Relaxed structures: TeO2 on InSe

In the stack, the two sheets are strained by up to about 3% to share a cell.

The stack (In24O48Se24Te24), relaxed in r2SCAN+rVV10:
120
Lattice="11.9107 0 0 -3.9488 14.3183 0 0 0 26.4361" pbc="T T F"
Se 1.985 1.213 7.025
Se 5.952 1.212 7.017
Se 9.932 1.211 7.017
Se 0.012 4.788 7.018
Se 3.972 4.792 7.022
Se 7.945 4.791 7.018
Se -1.975 8.369 7.021
Se 2.001 8.368 7.018
Se 5.966 8.37 7.025
Se 0.016 11.949 7.021
Se 3.992 11.947 7.017
Se 7.957 11.95 7.023
In 1.99 3.565 8.286
In 5.958 3.568 8.273
In 9.932 3.568 8.271
In 0.013 7.143 8.27
In 3.98 7.144 8.283
In 7.952 7.145 8.276
In -1.969 10.725 8.274
In 2.004 10.724 8.269
In 5.971 10.723 8.281
In 0.022 14.305 8.275
In 3.992 14.306 8.264
In 7.961 14.303 8.281
In 3.992 14.309 11.042
In 1.99 3.567 11.088
In 5.962 3.561 11.061
In 9.933 3.564 11.057
In 0.01 7.14 11.056
In 3.988 7.141 11.082
In 7.959 7.132 11.067
In -1.967 10.717 11.063
In 2 10.727 11.053
In 5.981 10.727 11.08
In -3.945 14.304 11.08
In 0.016 14.3 11.066
Se 1.989 1.206 12.349
Se 5.961 1.21 12.297
Se 9.912 1.21 12.315
Se -0.005 4.795 12.333
Se 3.986 4.789 12.343
Se 7.946 4.777 12.311
Se -1.964 8.361 12.309
Se 1.992 8.375 12.309
Se 5.979 8.365 12.333
Se 0.021 11.941 12.306
Se 7.97 11.944 12.343
Se 3.983 11.964 12.303
O 10.994 1.217 15.44
O 6.348 3.601 15.424
O 1.732 5.986 15.416
O 4.382 10.757 15.438
O -0.257 13.154 15.442
O 5.545 0.923 15.511
O 0.922 3.316 15.464
O 8.2 5.714 15.483
O 3.573 8.093 15.464
O 8.972 8.377 15.467
O -1.065 10.478 15.457
O 6.22 12.876 15.455
Te 3.714 0.735 16.007
Te 7.167 1.974 16.022
Te 11.007 3.122 15.983
Te 2.544 4.359 16.015
Te 6.371 5.508 15.988
Te 9.82 6.755 16.028
Te 1.748 7.89 15.984
Te 5.195 9.13 16.029
Te 9.022 10.283 15.991
Te 0.562 11.52 16.016
Te 4.398 12.665 15.985
Te 7.852 13.903 16.02
O 8.439 0.162 17.119
O 1.398 0.679 17.091
O 3.813 2.547 17.132
O 8.677 3.066 17.088
O -0.817 4.936 17.113
O 4.053 5.452 17.087
O 6.462 7.316 17.124
O -0.585 7.844 17.094
O 1.836 9.705 17.119
O 6.705 10.227 17.097
O -2.791 12.096 17.121
O 2.072 12.61 17.09
O 4.082 0.178 17.79
O 6.511 2.05 17.804
O -0.537 2.571 17.766
O 1.88 4.438 17.793
O 6.74 4.95 17.769
O 9.165 6.813 17.811
O 2.121 7.336 17.766
O 4.533 9.205 17.809
O -2.509 9.733 17.775
O -0.098 11.59 17.796
O 4.772 12.113 17.769
O 7.19 13.973 17.799
Te 0.736 0.75 18.871
Te 4.179 1.995 18.915
Te 8.019 3.136 18.869
Te -0.447 4.381 18.899
Te 3.388 5.525 18.867
Te 6.833 6.762 18.906
Te -1.24 7.91 18.876
Te 2.206 9.151 18.902
Te 6.047 10.295 18.877
Te -2.42 11.539 18.905
Te 1.413 12.681 18.87
Te 4.858 13.924 18.902
O 2.355 1.79 19.431
O 9.642 4.176 19.423
O 5.01 6.56 19.428
O 0.382 8.947 19.426
O 7.668 11.335 19.43
O 3.035 13.719 19.425
O 8.834 1.508 19.459
O 4.2 3.898 19.462
O -0.424 6.282 19.459
O 6.862 8.665 19.461
O 2.228 11.052 19.46
O -2.4 13.442 19.462
